Relaxed structures: Cmcm TlI(111) on P-4m2 Si3Ge(210) [diamond structure (310)]

2 cells of TlI(111) on 2 of Si3Ge(210), with [11-2] along [1-20]; the film is strained by +2.6% and +0.2% in the plane and −0.6% along its normal. The learned potential PET-MAD placed the film on the substrate, for up to three pairs of terminations. DFT then relaxed up to 6 Å on each side of the interface, with the rest of the substrate held and the rest of the film rigid, and the same atoms of each slab alone.

The interface (26 Ge, 12 H, 24 I, 78 Si and 24 Tl atoms), relaxed in r2SCAN+rVV10:
164
Lattice="0 8.6493 0 -10.9919 0 0 0 0 56" pbc="T T F"
H -8.513 3.709 6.716
H -3.017 3.709 6.716
H -6.966 5.462 7.148
H -1.47 5.462 7.148
H -10.45 6.645 7.602
H -4.954 6.645 7.602
H -9.943 2.549 7.686
H -4.447 2.549 7.686
H -6.067 0.759 7.797
H -0.571 0.759 7.797
Si -7.999 4.6 7.785
Si -2.503 4.6 7.785
H -7.453 8.232 8.487
H -1.957 8.232 8.487
Ge -10.886 1.829 8.64
Ge -5.39 1.829 8.64
Si -9.601 6.06 8.681
Si -4.105 6.06 8.681
Si -6.899 3.449 9.514
Si -1.403 3.449 9.514
Si -8.303 7.753 9.609
Si -2.807 7.753 9.609
Si -9.597 0.883 10.401
Si -4.101 0.883 10.401
Ge -5.496 5.164 10.394
Ge 0 5.164 10.394
Si -8.243 2.6 11.254
Si -2.747 2.6 11.254
Si -6.894 6.901 11.276
Si -1.398 6.901 11.276
Ge -5.507 0.002 12.122
Ge -0.011 0.002 12.122
Si -9.581 4.33 12.127
Si -4.085 4.33 12.127
Si -6.907 1.734 12.989
Si -1.411 1.734 12.989
Si -8.24 6.053 13.001
Si -2.744 6.053 13.001
Ge -5.496 3.46 13.856
Ge 0 3.46 13.856
Si -9.591 7.784 13.856
Si -4.095 7.784 13.856
Si -8.244 0.865 14.721
Si -2.748 0.865 14.721
Si -6.897 5.19 14.721
Si -1.401 5.19 14.721
Si -9.591 2.595 15.586
Si -4.095 2.595 15.586
Ge -5.496 6.919 15.586
Ge 0 6.919 15.586
Si -6.897 0 16.451
Si -1.401 0 16.451
Si -8.244 4.325 16.451
Si -2.748 4.325 16.451
Ge -5.496 1.73 17.316
Ge 0 1.73 17.316
Si -9.591 6.054 17.316
Si -4.095 6.054 17.316
Si -6.897 3.46 18.18
Si -1.401 3.46 18.18
Si -8.244 7.784 18.18
Si -2.748 7.784 18.18
Si -9.591 0.865 19.045
Si -4.095 0.865 19.045
Ge -5.496 5.19 19.045
Ge 0 5.19 19.045
Si -8.244 2.595 19.91
Si -2.748 2.595 19.91
Si -6.897 6.919 19.91
Si -1.401 6.919 19.91
Ge -5.496 0 20.775
Ge 0 0 20.775
Si -9.591 4.325 20.775
Si -4.095 4.325 20.775
Si -6.897 1.73 21.64
Si -1.401 1.73 21.64
Si -8.244 6.054 21.64
Si -2.748 6.054 21.64
Ge -5.496 3.46 22.505
Ge 0 3.46 22.505
Si -9.591 7.784 22.505
Si -4.095 7.784 22.505
Si -8.244 0.865 23.37
Si -2.748 0.865 23.37
Si -6.897 5.19 23.37
Si -1.401 5.19 23.37
Si -9.591 2.595 24.235
Si -4.095 2.595 24.235
Ge -5.496 6.919 24.235
Ge 0 6.919 24.235
Si -6.846 0.038 25.072
Si -1.391 0.004 25.114
Si -8.265 4.34 25.052
Si -2.784 4.337 25.069
Ge -5.459 1.756 26.034
Ge -0.011 1.758 25.994
Si -9.583 6.048 25.977
Si -4.115 6.024 26.027
Si -6.925 3.542 26.773
Si -1.497 3.488 26.813
Si -8.174 7.782 26.759
Si -2.749 7.76 26.845
Si -9.496 0.86 27.635
Ge -0.035 5.151 27.707
Si -4.051 0.807 27.776
Ge -5.505 5.149 27.818
Si -8.27 2.67 28.477
Si -6.764 7.071 28.498
Si -1.197 7.103 28.505
Si -2.767 2.609 28.613
Si -10.011 3.918 29.533
Ge -10.657 8.638 29.524
Si -4.637 3.758 29.625
Ge -5.324 8.601 29.639
Si -6.376 2.093 29.733
Si -0.756 2.147 29.902
Tl -8.828 6.434 30.052
I -2.114 6.372 30.837
I -7.397 2.174 32.164
I -1.604 2.097 32.365
Tl -4.326 4.514 32.364
Tl -4.485 8.509 32.511
I -7.186 6.37 32.748
Tl -10.029 4.454 32.866
Tl -7.664 0.223 35.22
Tl -2.242 4.599 35.235
I -10.7 7.005 35.236
I -5.072 2.584 35.402
I -9.812 2.727 35.957
I -4.296 7.015 36.036
Tl -1.728 0.774 36.134
Tl -7.176 5.074 36.115
Tl -4.665 1.306 38.449
Tl -10.161 5.631 38.449
I -2.171 3.771 38.551
I -7.667 8.095 38.551
I -6.764 3.819 39.285
I -1.268 8.143 39.285
Tl -9.762 1.96 39.387
Tl -4.266 6.284 39.387
Tl -1.688 2.488 41.76
Tl -7.184 6.813 41.76
I -4.69 0.628 41.862
I -10.186 4.952 41.862
I -9.283 0.676 42.595
I -3.787 5 42.595
Tl -6.785 3.141 42.698
Tl -1.289 7.466 42.698
Tl -9.715 3.586 45.089
Tl -4.219 7.91 45.089
I -1.715 1.743 45.209
I -7.211 6.068 45.209
I -6.279 1.816 45.912
I -0.783 6.141 45.912
Tl -3.768 4.281 46.094
Tl -9.264 8.606 46.094
Tl -1.25 0.639 48.358
Tl -6.745 4.964 48.358
I -9.653 2.97 48.465
I -4.157 7.295 48.465
Tl -6.279 1.133 49.189
I -3.281 3.055 49.219
Tl -0.783 5.458 49.189
I -8.777 7.38 49.219

The strained slab of Cmcm TlI(111) alone (24 I and 24 Tl atoms), relaxed in r2SCAN+rVV10:
48
Lattice="0 8.6493 0 -10.9919 0 0 0 0 30.72" pbc="T T F"
I -8.201 1.367 6.705
Tl -5.194 3.3 6.745
I -2.702 5.692 6.706
Tl -10.691 7.623 6.739
I -1.833 1.457 7.472
I -7.328 5.777 7.472
Tl -10.233 3.78 7.577
Tl -4.734 8.104 7.582
Tl -7.694 0.15 9.838
Tl -2.205 4.481 9.84
I -5.191 2.626 10.028
I -10.69 6.948 10.027
I -9.752 2.688 10.728
I -4.255 7.017 10.732
Tl -1.756 0.859 10.855
Tl -7.252 5.178 10.857
Tl -4.668 1.295 13.246
Tl -10.164 5.62 13.246
I -2.173 3.76 13.348
I -7.669 8.085 13.348
I -6.766 3.808 14.081
I -1.27 8.133 14.081
Tl -9.765 1.949 14.184
Tl -4.269 6.274 14.184
Tl -1.691 2.477 16.556
Tl -7.187 6.802 16.556
I -4.692 0.617 16.658
I -10.188 4.942 16.658
I -9.285 0.665 17.391
I -3.789 4.99 17.391
Tl -6.788 3.131 17.494
Tl -1.292 7.455 17.494
Tl -9.717 3.575 19.885
Tl -4.221 7.9 19.885
I -1.718 1.732 20.005
I -7.214 6.057 20.005
I -6.281 1.805 20.708
I -0.785 6.13 20.708
Tl -3.771 4.271 20.891
Tl -9.267 8.595 20.891
Tl -1.252 0.628 23.154
Tl -6.748 4.953 23.154
I -9.655 2.959 23.261
I -4.159 7.284 23.261
Tl -6.282 1.123 23.986
I -3.284 3.045 24.015
Tl -0.786 5.447 23.986
I -8.78 7.369 24.015
